Relaxed surfaces of Sc4ZrNb3Al6 (P6mm)

Miller indices refer to the conventional cell with roughly a = 5.3 Å, c = 10.6 Å. A slab's termination, or an adsorbate's site, needn't be the most stable one. Unless it was free, the lattice is the bulk crystal's, which may come from another functional.

A (10-11) slab (18 Al, 9 Nb, 12 Sc and 3 Zr atoms), relaxed in r2SCAN with the first 14 atoms held:
42
Lattice="5.3384 0 0 2.6692 11.5138 0 0 0 26.6833" pbc="T T F"
Zr 5.338 10.806 11.734
Sc 5.338 3.625 11.951
Al 5.338 0.617 12.315
Al 4.004 6.33 12.296
Al 6.673 6.33 12.296
Sc 2.669 9.037 12.641
Nb 2.669 1.893 12.874
Nb 2.669 4.117 13.849
Sc 5.338 8.418 14.052
Al 5.338 5.402 14.413
Al 4.004 11.203 14.432
Al 6.673 11.203 14.432
Sc 5.338 2.387 14.774
Nb 2.669 6.626 14.949
Zr 5.338 1.316 7.62
Sc 2.669 5.528 7.759
Al 2.669 2.536 7.96
Al 4.02 8.201 8.068
Al 6.657 8.201 8.068
Sc 5.338 10.942 8.411
Nb 5.338 3.634 8.811
Nb 5.338 5.971 9.642
Sc 2.669 10.299 9.834
Al 1.339 1.534 10.187
Al 3.999 1.534 10.187
Al 2.669 7.246 10.154
Sc 2.669 4.251 10.525
Nb 5.338 8.553 10.672
Zr 2.669 8.888 16.038
Sc 2.669 1.761 16.197
Al 1.35 4.501 16.499
Al 3.988 4.501 16.499
Al 5.338 10.3 16.587
Sc 5.338 7.153 16.915
Nb 5.338 0.05 17.118
Nb 5.338 2.43 17.91
Sc 2.669 6.502 18.344
Al 4.006 9.326 18.673
Al 6.671 9.326 18.673
Al 2.669 3.53 18.758
Nb 5.338 4.682 18.892
Sc 2.669 0.507 18.962

A (10-11) slab (36 Al, 18 Nb, 24 Sc and 6 Zr atoms), relaxed in r2SCAN with the first 30 atoms held:
84
Lattice="10.6768 0 0 2.6692 11.5138 0 0 0 27.7024" pbc="T T F"
Zr 5.338 10.806 11.734
Zr 10.677 10.806 11.734
Sc 5.338 3.625 11.951
Sc 10.677 3.625 11.951
Al 5.338 0.617 12.315
Al 10.677 0.617 12.315
Al 4.004 6.33 12.296
Al 6.673 6.33 12.296
Al 9.342 6.33 12.296
Al 12.011 6.33 12.296
Sc 2.669 9.037 12.641
Sc 8.008 9.037 12.641
Nb 2.669 1.893 12.874
Nb 8.008 1.893 12.874
Nb 2.669 4.117 13.849
Nb 8.008 4.117 13.849
Sc 5.338 8.418 14.052
Sc 10.677 8.418 14.052
Al 5.338 5.402 14.413
Al 10.677 5.402 14.413
Al 4.004 11.203 14.432
Al 6.673 11.203 14.432
Al 9.342 11.203 14.432
Al 12.011 11.203 14.432
Sc 5.338 2.387 14.774
Sc 10.677 2.387 14.774
Nb 2.669 6.626 14.949
Nb 8.008 6.626 14.949
Zr 2.669 8.95 15.968
Zr 8.008 8.95 15.968
Zr 10.676 1.375 7.629
Sc 2.616 5.511 7.753
Sc 8.055 5.516 7.763
Al 2.639 2.565 7.986
Al 8.037 2.566 7.987
Al 4.023 8.182 8.044
Al 6.663 8.221 8.053
Al 9.353 8.248 8.074
Al 11.989 8.217 8.066
Sc 5.292 10.948 8.408
Sc 10.721 10.971 8.403
Nb 5.338 3.631 8.761
Nb 10.678 3.669 8.866
Nb 10.675 5.984 9.648
Nb 5.341 5.906 9.654
Sc 2.674 10.279 9.853
Sc 7.997 10.26 9.912
Al 2.671 7.241 10.143
Al 8.004 7.241 10.145
Al 1.35 1.537 10.191
Al 9.328 1.541 10.191
Al 4.004 1.55 10.174
Al 6.672 1.556 10.176
Sc 2.7 4.246 10.513
Sc 7.978 4.25 10.512
Nb 5.337 8.493 10.65
Nb 10.676 8.558 10.682
Sc 8.02 1.747 16.216
Sc 2.656 1.756 16.21
Al 1.341 4.477 16.52
Al 3.983 4.495 16.51
Al 6.693 4.492 16.509
Al 9.336 4.474 16.521
Al 5.339 10.301 16.576
Al 10.676 10.274 16.592
Sc 10.677 7.15 16.901
Sc 5.339 7.153 16.91
Nb 5.344 0.026 17.125
Nb 10.675 0.041 17.084
Nb 10.674 2.347 17.919
Nb 5.338 2.406 17.919
Sc 2.651 6.502 18.369
Sc 8.022 6.501 18.371
Al 4.019 9.29 18.66
Al 6.662 9.316 18.659
Al 9.304 9.274 18.714
Al 12.054 9.254 18.709
Al 2.66 3.499 18.769
Al 8.016 3.5 18.77
Nb 5.34 4.642 18.908
Nb 10.676 4.841 18.949
Sc 2.63 0.497 18.968
Sc 8.049 0.496 18.983
Zr 10.675 7.141 20.026

A (0001) slab (6 Al, 3 Nb, 4 Sc and 1 Zr atoms), relaxed in r2SCAN with the first 7 atoms held:
14
Lattice="5.3384 0 0 -2.6692 4.6232 0 0 0 24.0984" pbc="T T F"
Sc 2.669 1.541 10.108
Sc 0 3.082 10.108
Nb 0 0 11.322
Al 2.669 0 12.725
Al -1.335 2.312 12.725
Al 1.335 2.312 12.725
Nb 0 0 14.06
Al 2.669 0 7.579
Al -1.335 2.312 7.579
Al 1.335 2.312 7.579
Nb 0 0 8.734
Sc 2.669 1.541 15.296
Sc 0 3.082 15.296
Zr 0 0 16.554

A (10-10) slab (18 Al, 9 Nb, 12 Sc and 3 Zr atoms), relaxed in r2SCAN with the first 14 atoms held:
42
Lattice="5.3384 0 0 0 10.5449 0 0 0 27.3285" pbc="T T F"
Sc 0 5.309 12.123
Sc 0 10.543 12.123
Al 1.335 2.701 12.894
Al 4.004 2.701 12.894
Al 1.335 7.926 12.894
Al 4.004 7.926 12.894
Sc 2.669 5.309 13.664
Sc 2.669 10.543 13.664
Zr 0 1.255 15.205
Al 2.669 2.701 15.205
Nb 0 4.094 15.205
Nb 0 6.523 15.205
Al 2.669 7.926 15.205
Nb 0 9.261 15.205
Sc 2.669 5.304 7.626
Sc 2.669 10.541 7.588
Al 1.35 2.677 8.177
Al 3.989 2.677 8.177
Al 1.354 7.918 8.215
Al 3.984 7.918 8.215
Sc 0 0.001 9.114
Sc 0 5.308 9.127
Zr 2.669 1.257 10.525
Nb 2.669 4.096 10.542
Nb 2.669 6.528 10.549
Nb 2.669 9.277 10.52
Al 0 2.693 10.558
Al 0 7.929 10.567
Sc 2.669 0.012 16.823
Sc 2.669 5.303 16.756
Al 1.315 7.941 17.489
Al 4.023 7.941 17.489
Al 1.326 2.706 17.555
Al 4.012 2.706 17.555
Sc 0 0.02 18.499
Sc 0 5.332 18.466
Nb 2.669 6.625 19.549
Nb 2.669 4.071 19.589
Nb 2.669 9.145 19.588
Zr 2.669 1.391 19.862
Al 0 2.816 20.007
Al 0 7.941 20.002

A (11-20) slab (24 Al, 12 Nb, 16 Sc and 4 Zr atoms), relaxed in r2SCAN:
56
Lattice="9.2464 0 0 0 10.5449 0 0 0 25.6768" pbc="T T F"
Al 2.091 2.728 7.554
Al 7.252 7.936 7.614
Al 4.554 2.697 8.712
Al 4.707 7.909 8.74
Sc 2.978 0.016 8.764
Sc 2.991 5.297 8.823
Sc 6.256 5.328 8.819
Sc 6.22 10.503 8.835
Zr 0.016 1.264 8.899
Nb 0.056 4.121 9.061
Nb 9.212 6.513 9.116
Nb 9.195 9.256 9.082
Al 6.92 2.703 10.035
Al 2.323 7.924 10.055
Al 2.322 2.704 10.192
Al 6.914 7.921 10.233
Zr 4.631 1.259 11.427
Nb 4.637 4.085 11.437
Nb 4.601 6.525 11.419
Nb 4.59 9.257 11.413
Sc 7.701 0.008 11.49
Al 0.001 2.694 11.53
Sc 1.553 5.308 11.519
Sc 7.694 5.292 11.515
Sc 1.549 10.541 11.474
Al 9.239 7.927 11.575
Al 6.924 2.678 12.8
Al 2.32 7.938 12.791
Al 2.301 2.678 12.877
Al 6.943 7.938 12.886
Al 4.624 2.694 14.147
Al 4.616 7.927 14.102
Sc 3.078 0.008 14.187
Zr 0.008 1.259 14.25
Nb 0.014 4.085 14.24
Sc 3.071 5.292 14.162
Sc 6.177 5.308 14.158
Sc 6.172 10.541 14.202
Nb 9.224 6.525 14.258
Nb 9.214 9.257 14.264
Al 2.291 7.921 15.444
Al 6.946 2.704 15.485
Al 2.297 2.703 15.641
Al 6.947 7.924 15.622
Nb 4.679 4.121 16.616
Nb 4.589 6.513 16.561
Nb 4.571 9.256 16.595
Zr 4.64 1.264 16.778
Sc 1.597 10.503 16.842
Sc 7.601 0.016 16.913
Sc 1.633 5.328 16.858
Sc 7.614 5.297 16.854
Al 0.084 7.909 16.936
Al 9.177 2.697 16.965
Al 6.714 2.728 18.123
Al 2.629 7.936 18.063

A (11-22) slab (30 Al, 15 Nb, 20 Sc and 5 Zr atoms), relaxed in r2SCAN with the first 20 atoms held:
70
Lattice="9.2464 0 0 0 11.8192 0 0 0 26.8855" pbc="T T F"
Nb 0 3.408 11.608
Zr 4.623 9.322 11.609
Al 4.623 4.66 12.241
Al 0 10.612 12.263
Nb 0 5.852 12.845
Nb 4.623 0.035 12.892
Sc 1.541 1.12 13.441
Sc 7.705 1.12 13.441
Al 2.312 4.057 13.432
Al 6.935 4.057 13.432
Sc 3.082 6.995 13.423
Sc 6.164 6.995 13.423
Al 2.312 10.009 13.454
Al 6.935 10.009 13.454
Nb 4.623 2.202 13.989
Zr 0 8.116 13.991
Al 0 3.454 14.623
Al 4.623 9.407 14.644
Nb 4.623 4.646 15.226
Nb 0 10.649 15.273
Al 0 1.535 7.689
Nb 0 8.048 8.347
Nb 4.623 2.438 8.396
Sc 1.652 3.656 8.635
Sc 7.595 3.656 8.635
Al 2.28 0.741 8.652
Al 6.967 0.741 8.652
Al 2.444 6.595 8.683
Al 6.802 6.595 8.683
Sc 2.93 9.494 8.684
Sc 6.317 9.494 8.684
Zr 0 10.594 9.251
Nb 4.623 4.549 9.379
Al 4.623 11.813 9.8
Al 0 5.864 9.894
Nb 4.623 7.036 10.507
Nb 0 1.213 10.633
Sc 1.519 8.223 11.018
Sc 7.727 8.223 11.018
Al 2.309 11.219 11.04
Al 6.937 11.219 11.04
Sc 3.087 2.324 11.063
Sc 6.16 2.324 11.063
Al 2.307 5.26 11.06
Al 6.94 5.26 11.06
Al 2.308 2.851 15.813
Al 6.939 2.851 15.813
Sc 1.53 5.782 15.837
Sc 7.716 5.782 15.837
Sc 3.085 11.733 15.806
Sc 6.161 11.733 15.806
Al 2.298 8.805 15.856
Al 6.948 8.805 15.856
Nb 0 1.038 16.238
Zr 4.623 6.916 16.379
Al 4.623 2.262 17.032
Al 0 8.187 17.087
Nb 0 3.434 17.505
Nb 4.623 9.54 17.53
Sc 2.916 4.507 18.139
Sc 6.33 4.507 18.139
Al 2.263 1.54 18.188
Al 6.984 1.54 18.188
Al 2.417 7.485 18.237
Al 6.829 7.485 18.237
Sc 1.656 10.446 18.258
Sc 7.59 10.446 18.258
Nb 4.623 11.676 18.47
Zr 0 5.834 18.739
Al 0 0.817 19.18

A (10-12) slab (18 Al, 9 Nb, 12 Sc and 3 Zr atoms), relaxed in r2SCAN with the first 20 atoms held:
42
Lattice="5.3384 0 0 0 14.0246 0 0 0 26.2774" pbc="T T F"
Al 2.669 5.959 10.945
Al 0 13.007 10.976
Sc 0 1.96 11.537
Sc 2.669 8.943 11.512
Nb 0 6.963 11.825
Nb 2.669 0.03 11.894
Al 1.335 4.435 12.683
Al 4.004 4.435 12.683
Al 1.335 11.483 12.714
Al 4.004 11.483 12.714
Nb 2.669 1.856 13.496
Zr 0 8.872 13.499
Sc 2.669 6.911 13.829
Sc 0 13.952 13.854
Al 0 2.911 14.421
Al 2.669 9.959 14.452
Sc 0 5.895 14.988
Sc 2.669 12.936 15.013
Nb 2.669 3.915 15.301
Nb 0 11.006 15.37
Al 2.669 2.315 7.619
Sc 2.669 5.079 8.129
Nb 0 2.968 8.597
Al 1.319 7.524 9.219
Al 4.02 7.524 9.219
Al 1.354 0.606 9.27
Al 3.985 0.606 9.27
Nb 0 4.857 10.079
Zr 2.669 11.997 10.073
Sc 2.669 3.047 10.425
Sc 0 9.956 10.423
Al 1.353 1.378 16.106
Al 3.986 1.378 16.106
Al 1.318 8.383 16.186
Al 4.02 8.383 16.186
Nb 0 12.999 16.843
Zr 2.669 5.829 16.913
Sc 0 3.731 17.276
Sc 2.669 10.894 17.259
Al 2.669 13.792 17.978
Nb 0 0.933 18.447
Sc 2.669 2.649 18.445

A (20-21) slab (30 Al, 15 Nb, 20 Sc and 5 Zr atoms), relaxed in r2SCAN with the first 28 atoms held:
70
Lattice="5.3384 0 0 2.6692 21.5905 0 0 0 25.7464" pbc="T T F"
Nb 5.338 16.672 10.886
Sc 2.669 9.969 10.994
Al 1.335 7.247 11.186
Al 4.004 7.247 11.186
Al 2.669 18.042 11.186
Sc 5.338 4.526 11.379
Nb 5.338 19.347 11.472
Zr 2.669 0.235 12.016
Sc 2.669 15.156 12.132
Al 5.338 1.648 12.326
Al 4.004 12.444 12.326
Al 6.673 12.444 12.326
Sc 5.338 9.639 12.5
Nb 2.669 3.009 12.624
Nb 2.669 5.381 13.144
Sc 2.669 20.269 13.252
Al 5.338 6.752 13.444
Al 4.004 17.547 13.444
Al 6.673 17.547 13.444
Sc 5.338 14.826 13.637
Nb 2.669 8.057 13.73
Zr 2.669 10.536 14.274
Sc 5.338 3.866 14.389
Al 1.335 1.153 14.584
Al 4.004 1.153 14.584
Al 5.338 11.949 14.584
Sc 5.338 19.939 14.758
Nb 2.669 13.309 14.882
Zr 5.338 1.431 7.609
Al 2.669 2.724 7.643
Al 4.014 13.496 7.795
Al 6.663 13.496 7.795
Sc 5.338 16.142 7.762
Sc 2.669 10.703 7.994
Nb 5.338 3.879 8.351
Sc 5.338 21.308 8.722
Nb 5.338 6.428 8.842
Al 2.669 7.792 8.784
Al 4.028 18.534 8.904
Al 6.649 18.534 8.904
Sc 2.669 15.822 9.228
Nb 5.338 8.971 9.391
Sc 2.669 4.919 9.71
Zr 5.338 11.519 9.712
Al 2.669 12.889 10.031
Al 1.342 2.149 10.075
Al 3.996 2.149 10.075
Sc 2.669 20.934 10.243
Nb 5.338 14.32 10.379
Nb 2.669 15.662 15.385
Sc 5.338 8.988 15.538
Al 1.352 6.273 15.646
Al 3.986 6.273 15.646
Al 5.338 17.084 15.705
Nb 2.669 18.376 15.981
Sc 2.669 3.476 16.058
Sc 5.338 14.16 16.534
Zr 2.669 20.901 16.464
Nb 5.338 1.998 16.919
Al 3.985 11.443 16.894
Al 6.691 11.443 16.894
Al 2.669 0.641 17.022
Sc 2.669 8.624 17.068
Nb 5.338 4.59 17.426
Sc 5.338 19.204 17.723
Al 3.986 16.508 17.926
Al 6.691 16.508 17.926
Nb 5.338 6.91 17.959
Sc 2.669 13.858 18.001
Al 2.669 5.759 18.102

A (11-21) slab (30 Al, 15 Nb, 20 Sc and 5 Zr atoms), relaxed in r2SCAN with the first 24 atoms held:
70
Lattice="9.2464 0 0 4.6232 10.8775 0 0 0 27.5962" pbc="T T F"
Sc 7.705 9.566 11.67
Sc 10.787 9.566 11.67
Zr 4.623 10.784 11.978
Al 4.623 1.308 12.333
Al 6.935 6.701 12.322
Al 11.558 6.701 12.322
Nb 9.246 2.659 12.675
Sc 3.082 3.837 12.973
Sc 6.164 3.837 12.973
Nb 9.246 5.013 13.271
Al 2.312 0.981 13.627
Al 6.935 0.981 13.627
Al 4.623 6.373 13.616
Nb 9.246 7.668 13.943
Sc 6.164 8.911 14.258
Sc 12.329 8.911 14.258
Zr 9.246 10.129 14.566
Al 9.246 0.653 14.921
Al 6.935 6.046 14.909
Al 11.558 6.046 14.909
Nb 4.623 2.004 15.263
Sc 1.541 3.182 15.561
Sc 7.705 3.182 15.561
Nb 4.623 4.358 15.859
Nb 9.246 3.952 7.813
Sc 2.954 5.235 7.867
Sc 6.292 5.235 7.867
Al 2.385 2.411 8.407
Al 6.861 2.411 8.407
Nb 9.246 6.19 8.401
Al 4.623 7.703 8.367
Nb 9.246 8.922 9.039
Sc 6.245 10.26 9.025
Sc 12.248 10.26 9.025
Zr 4.623 0.602 9.406
Al 9.246 1.941 9.715
Al 6.933 7.409 9.682
Al 11.56 7.409 9.682
Nb 4.623 3.314 10.133
Sc 7.703 4.495 10.425
Sc 10.789 4.495 10.425
Nb 4.623 5.692 10.693
Al 2.306 1.622 11.012
Al 6.941 1.622 11.012
Al 9.246 7.038 11.095
Nb 4.623 8.315 11.345
Al 2.312 0.345 16.243
Al 6.934 0.345 16.243
Al 9.246 5.727 16.166
Nb 4.623 6.974 16.571
Sc 7.715 8.256 16.881
Sc 10.777 8.256 16.881
Zr 4.623 9.458 17.058
Al 2.36 5.385 17.459
Al 6.886 5.385 17.459
Al 4.623 0.025 17.575
Nb 9.246 1.298 17.736
Sc 2.962 2.514 18.225
Sc 6.284 2.514 18.225
Nb 9.246 3.777 18.249
Al 6.869 10.435 18.828
Al 11.623 10.435 18.828
Nb 9.246 6.427 18.929
Al 4.623 4.988 18.987
Sc 6.25 7.545 19.464
Sc 12.243 7.545 19.464
Zr 9.246 8.916 19.68
Al 7.255 4.776 19.964
Al 11.237 4.776 19.964
Al 4.623 9.946 20.018

A (21-30) slab (36 Al, 18 Nb, 24 Sc and 6 Zr atoms), relaxed in r2SCAN with the first 34 atoms held:
84
Lattice="10.5449 0 0 0 14.1241 0 0 0 25.7757" pbc="T T F"
Al 2.701 0.504 10.995
Al 7.926 0.504 10.995
Al 2.701 7.566 10.995
Al 7.926 7.566 10.995
Sc 5.309 13.115 11.286
Sc 10.543 13.115 11.286
Al 2.701 3.027 11.869
Al 7.926 3.027 11.869
Zr 1.255 10.089 11.869
Nb 4.094 10.089 11.869
Nb 6.523 10.089 11.869
Nb 9.261 10.089 11.869
Sc 5.309 7.062 12.451
Sc 10.543 7.062 12.451
Al 2.701 5.549 12.742
Al 7.926 5.549 12.742
Al 2.701 12.611 12.742
Al 7.926 12.611 12.742
Sc 5.309 4.035 13.033
Sc 10.543 4.035 13.033
Zr 1.255 1.009 13.616
Nb 4.094 1.009 13.616
Nb 6.523 1.009 13.616
Nb 9.261 1.009 13.616
Al 2.701 8.071 13.616
Al 7.926 8.071 13.616
Sc 5.309 12.106 14.198
Sc 10.543 12.106 14.198
Al 2.701 3.531 14.49
Al 7.926 3.531 14.49
Al 2.701 10.593 14.49
Al 7.926 10.593 14.49
Sc 5.309 9.08 14.781
Sc 10.543 9.08 14.781
Al 2.727 11.817 7.54
Al 7.929 11.864 7.56
Zr 1.344 0.054 8.427
Al 7.936 6.776 8.511
Al 2.733 6.873 8.47
Nb 4.043 14.042 8.621
Nb 6.603 14.071 8.645
Nb 9.178 14.062 8.622
Sc 0.015 11.22 8.872
Sc 5.31 11.192 8.925
Al 2.701 9.536 9.046
Al 2.82 2.59 9.126
Al 7.948 2.607 9.109
Al 7.939 9.52 9.059
Sc 0.016 7.928 9.482
Sc 5.315 7.948 9.517
Zr 1.282 5.008 10.087
Al 2.703 12.071 10.136
Al 7.934 12.04 10.167
Nb 4.06 5.076 10.277
Nb 6.545 5.068 10.3
Nb 9.187 5.052 10.278
Sc 0.004 2.054 10.581
Sc 5.322 2.066 10.562
Nb 4.092 6.043 15.393
Nb 6.531 6.048 15.394
Nb 9.255 6.041 15.406
Zr 1.268 6.051 15.405
Al 2.694 13.127 15.473
Al 7.926 13.122 15.451
Sc -0.001 3.049 15.868
Sc 5.301 3.044 15.858
Al 7.912 1.52 16.226
Al 2.672 1.522 16.266
Al 2.698 8.582 16.341
Al 7.926 8.579 16.316
Sc 5.314 14.028 16.543
Sc 10.52 14.061 16.53
Nb 6.463 11.041 16.828
Nb 9.33 11.047 16.865
Nb 4.184 11.052 16.863
Zr 1.227 11.078 17.023
Al 7.915 4.05 17.141
Al 2.683 4.048 17.155
Sc 10.513 8.12 17.703
Sc 5.308 8.159 17.707
Al 7.913 6.538 18.079
Al 2.685 6.553 18.125
Sc 10.533 5.134 18.195
Sc 5.296 5.155 18.174

A (10-13) slab (24 Al, 12 Nb, 16 Sc and 4 Zr atoms), relaxed in r2SCAN with the first 24 atoms held:
56
Lattice="5.3384 0 0 2.6692 17.423 0 0 0 25.3278" pbc="T T F"
Al 2.669 4.797 10.55
Al 4.004 13.537 10.589
Al 6.673 13.537 10.589
Sc 5.338 8.835 10.769
Zr 2.669 10.822 10.836
Nb 5.338 5.605 11.614
Sc 2.669 7.608 11.701
Al 1.335 2.957 11.949
Al 4.004 2.957 11.949
Al 5.338 11.697 11.988
Nb 2.669 0.267 12.232
Sc 2.669 15.729 12.198
Nb 2.669 12.54 13.096
Sc 5.338 14.502 13.131
Al 5.338 1.116 13.349
Al 4.004 9.857 13.387
Al 6.673 9.857 13.387
Sc 2.669 5.154 13.567
Zr 5.338 7.141 13.634
Nb 2.669 1.925 14.412
Sc 5.338 3.927 14.499
Al 4.004 16.699 14.748
Al 6.673 16.699 14.748
Al 2.669 8.017 14.786
Nb 5.338 2.336 7.724
Sc 2.669 4.49 7.666
Al 4.034 17.296 7.839
Al 6.643 17.296 7.839
Al 5.338 8.723 7.889
Sc 2.669 12.461 8.034
Zr 5.338 14.508 8.116
Nb 2.669 9.149 8.851
Sc 5.338 11.354 8.974
Al 2.669 15.36 9.122
Al 1.326 6.689 9.184
Al 4.013 6.689 9.184
Sc 2.669 2.035 9.391
Nb 5.338 3.934 9.474
Sc 5.338 0.792 10.333
Nb 5.338 16.127 10.312
Sc 5.338 12.028 14.999
Nb 2.669 14.109 14.996
Nb 5.338 8.897 15.852
Sc 2.669 10.778 15.962
Al 1.326 6.107 16.162
Al 4.012 6.107 16.162
Al 5.338 14.869 16.192
Sc 5.338 1.408 16.332
Zr 2.669 3.521 16.475
Nb 2.669 15.688 17.014
Sc 2.669 0.154 17.273
Al 5.338 4.111 17.457
Al 3.96 12.996 17.496
Al 6.716 12.996 17.496
Nb 5.338 10.485 17.598
Sc 2.669 8.302 17.668

A (20-23) slab (36 Al, 18 Nb, 24 Sc and 6 Zr atoms), relaxed in r2SCAN with the first 35 atoms held:
84
Lattice="5.3384 0 0 2.6692 25.2417 0 0 0 28.2615" pbc="T T F"
Nb 2.669 0.88 12.128
Sc 5.338 14.94 12.152
Al 1.335 5.352 12.302
Al 4.004 5.352 12.302
Al 5.338 17.973 12.302
Zr 5.338 9.859 12.499
Sc 5.338 21.006 12.453
Nb 2.669 19.089 13.036
Sc 2.669 7.962 13.097
Al 2.669 11.067 13.294
Al 4.004 23.688 13.294
Al 6.673 23.688 13.294
Sc 2.669 14.093 13.44
Nb 2.669 2.909 13.463
Sc 5.338 1.049 14.083
Nb 5.338 12.231 14.059
Al 5.338 4.082 14.233
Al 4.004 16.702 14.233
Al 6.673 16.702 14.233
Sc 5.338 7.115 14.384
Zr 2.669 21.209 14.431
Nb 2.669 5.198 14.967
Sc 5.338 19.313 15.028
Al 1.335 9.797 15.225
Al 4.004 9.797 15.225
Al 5.338 22.418 15.225
Sc 2.669 0.202 15.371
Nb 5.338 14.26 15.394
Sc 2.669 12.399 16.015
Nb 2.669 23.581 15.991
Al 1.335 2.811 16.165
Al 4.004 2.811 16.165
Al 2.669 15.432 16.165
Sc 2.669 18.466 16.316
Zr 2.669 7.318 16.362
Al 2.669 2.591 7.579
Sc 2.669 5.409 7.707
Nb 5.338 3.37 8.46
Al 1.319 8.02 8.453
Al 4.02 8.02 8.453
Sc 5.338 10.602 9.272
Al 1.354 1.124 9.441
Al 3.984 1.124 9.441
Al 5.338 13.798 9.43
Sc 5.338 16.648 9.641
Nb 5.338 5.465 9.663
Sc 2.669 3.696 10.25
Al 2.669 6.665 10.34
Nb 2.669 14.676 10.342
Al 3.986 19.244 10.374
Al 6.691 19.244 10.374
Sc 2.669 9.645 10.626
Zr 5.338 23.839 10.615
Nb 5.338 7.78 11.074
Sc 2.669 21.838 11.223
Al 1.326 12.362 11.342
Al 4.013 12.362 11.342
Al 2.669 24.934 11.275
Sc 5.338 2.774 11.525
Nb 2.669 16.723 11.594
Nb 5.338 16.586 16.926
Sc 5.338 5.372 16.994
Nb 5.338 0.479 17.185
Al 5.338 8.513 17.187
Al 3.987 21.104 17.161
Al 6.69 21.104 17.161
Sc 5.338 11.5 17.306
Nb 2.669 9.65 17.927
Sc 5.338 23.749 17.891
Al 4.024 14.132 18.036
Al 6.653 14.132 18.036
Al 2.669 1.448 18.218
Sc 2.669 4.457 18.327
Zr 5.338 18.699 18.251
Nb 5.338 2.743 18.617
Sc 2.669 16.63 18.88
Al 1.35 7.147 19.11
Al 3.989 7.147 19.11
Nb 2.669 11.823 19.104
Sc 5.338 9.805 19.834
Zr 5.338 4.798 20.069
Al 5.338 12.783 20.116
Sc 5.338 15.702 20.187
Nb 2.669 13.993 20.403

A (11-23) slab (30 Al, 15 Nb, 20 Sc and 5 Zr atoms), relaxed in r2SCAN with the first 30 atoms held:
70
Lattice="9.2464 0 0 4.6232 13.2407 0 0 0 26.6627" pbc="T T F"
Sc 3.082 1 11.203
Sc 6.164 1 11.203
Nb 4.623 5.761 11.467
Al 2.312 3.891 11.723
Al 6.935 3.891 11.723
Al 4.623 10.549 11.752
Nb 9.246 1.966 11.937
Sc 7.705 6.782 12.243
Sc 10.787 6.782 12.243
Nb 9.246 11.658 12.594
Al 4.623 3.083 12.785
Al 6.935 9.742 12.814
Al 11.558 9.742 12.814
Zr 4.623 7.783 13.002
Sc 6.164 12.626 13.329
Sc 12.329 12.626 13.329
Nb 9.246 4.147 13.593
Al 2.312 2.276 13.848
Al 6.935 2.276 13.848
Al 9.246 8.935 13.877
Nb 4.623 0.352 14.063
Sc 3.082 5.168 14.368
Sc 6.164 5.168 14.368
Nb 4.623 10.044 14.719
Al 9.246 1.469 14.911
Al 6.935 8.128 14.94
Al 11.558 8.128 14.94
Zr 9.246 6.169 15.128
Sc 7.705 11.012 15.455
Sc 10.787 11.012 15.455
Al 9.246 0.772 7.715
Nb 4.623 1.571 8.624
Al 6.911 13.15 8.588
Al 11.582 13.15 8.588
Zr 4.623 11.179 8.851
Sc 1.638 2.751 9.052
Sc 7.609 2.751 9.052
Al 2.425 5.614 9.617
Al 6.821 5.614 9.617
Nb 9.246 7.119 9.574
Al 9.246 12.272 9.65
Nb 4.623 3.522 9.947
Sc 3.026 8.452 10.112
Sc 6.221 8.452 10.112
Al 6.947 11.361 10.628
Al 11.546 11.361 10.628
Nb 4.623 13.19 10.565
Al 9.246 4.687 10.694
Zr 9.246 9.356 10.92
Nb 4.623 2.505 15.79
Al 2.312 0.648 15.968
Al 6.934 0.648 15.968
Al 4.623 7.291 16.063
Nb 4.623 12.067 16.061
Sc 1.575 3.506 16.459
Sc 7.672 3.506 16.459
Nb 9.246 8.535 16.727
Al 9.246 13.076 17.048
Al 7.058 6.407 17.076
Al 11.434 6.407 17.076
Zr 4.623 4.629 17.287
Sc 6.274 9.301 17.609
Sc 12.219 9.301 17.609
Nb 9.246 0.805 17.682
Nb 9.246 10.448 18.053
Al 6.886 12.206 18.091
Al 11.607 12.206 18.091
Sc 2.978 1.844 18.512
Sc 6.268 1.844 18.512
Al 4.623 11.305 18.914
